Relaxed structures: Al0.6875Ga0.3125P0.625Sb0.375/AlAs0.8125P0.1875 on GaAs(001)

Each layer is strained to the substrate's lattice, and an alloy is one quasirandom cell.

A superlattice of the two layers (Al42As20Ga6P17Sb11), relaxed in r2SCAN:
96
Lattice="7.9917 0 0 0 7.9917 0 0 0 34.0879" pbc="T T T"
Al 4.137 4.039 0.613
Al 4.135 7.952 0.611
Al 7.827 0.04 0.678
Al 7.83 3.961 0.681
Sb 2.012 0.036 2.098
P 5.955 0.027 2.116
Sb 2.015 3.966 2.103
P 5.956 3.974 2.119
Al 5.981 5.998 3.391
Ga 5.894 1.998 3.528
Al 1.984 6 3.658
Al 2.184 1.998 3.769
P 4.088 2.002 5.108
Sb 7.971 1.995 5.123
Sb 4.06 5.99 5.139
Sb 7.911 5.996 5.158
Ga 4.036 0.146 6.581
Al 4.026 3.835 6.6
Ga 7.972 3.982 6.749
Ga 7.977 0.012 6.756
P 2.06 0.046 7.975
P 5.951 0.043 7.983
P 2.05 3.944 7.977
P 5.951 3.947 7.983
Al 2.164 5.992 9.229
Ga 5.873 5.993 9.194
Al 5.979 1.996 9.322
Al 2.012 1.994 9.367
P 7.949 1.995 10.64
P 4.031 1.996 10.656
P 4.046 5.992 10.662
Sb 7.974 5.996 10.693
Al 4.119 0.009 11.964
Al 4.119 3.984 11.965
Al 7.835 0.184 12.13
Al 7.835 3.811 12.126
Sb 2.035 0.069 13.52
P 5.922 0.062 13.5
Sb 2.035 3.927 13.518
P 5.923 3.933 13.499
Al 5.969 5.993 14.727
Ga 5.851 1.998 14.944
Al 1.974 5.994 15.031
Al 2.198 1.998 15.232
Sb 7.939 1.998 16.521
Sb 4.066 5.993 16.505
Sb 7.879 5.993 16.506
P 4.096 1.998 16.584
Al 4.04 0.118 18.017
Al 4.04 3.877 18.018
Al 7.947 4.002 18.151
Al 7.947 7.985 18.15
As 2.033 0.011 19.444
As 2.033 3.985 19.444
As 5.953 0.011 19.534
As 5.953 3.986 19.534
Al 1.996 1.998 20.867
Al 5.99 1.998 20.926
Al 2.065 5.994 20.864
Al 5.924 5.994 20.92
As 0.011 5.994 22.238
As 0.012 1.998 22.294
As 3.978 1.998 22.286
P 3.98 5.994 22.276
Al 3.988 4.04 23.63
Al 3.988 7.949 23.63
Al 0.003 4.011 23.676
Al 0.003 7.977 23.676
As 2.015 4.006 25.057
As 5.971 4.006 25.055
As 2.015 7.983 25.056
As 5.971 7.983 25.055
Al 2.046 1.999 26.446
Al 5.941 1.999 26.458
Al 2.04 5.995 26.459
Al 5.945 5.995 26.471
As 0.008 1.999 27.811
P 3.983 1.999 27.818
As 0.007 5.995 27.809
P 3.982 5.995 27.814
Al 3.974 4.002 29.129
Al 3.975 7.988 29.13
Al 0.015 4.004 29.207
Al 0.015 7.986 29.208
As 5.968 4.014 30.528
As 5.969 7.977 30.529
As 2.017 4.013 30.612
As 2.017 7.978 30.612
Al 5.973 2 31.884
Al 5.957 5.995 31.949
Al 2.008 2 31.998
Al 2.038 5.995 32.06
As 4.047 2 33.348
As 7.93 2.001 33.32
P 4.055 5.995 33.351
As 7.936 5.995 33.393
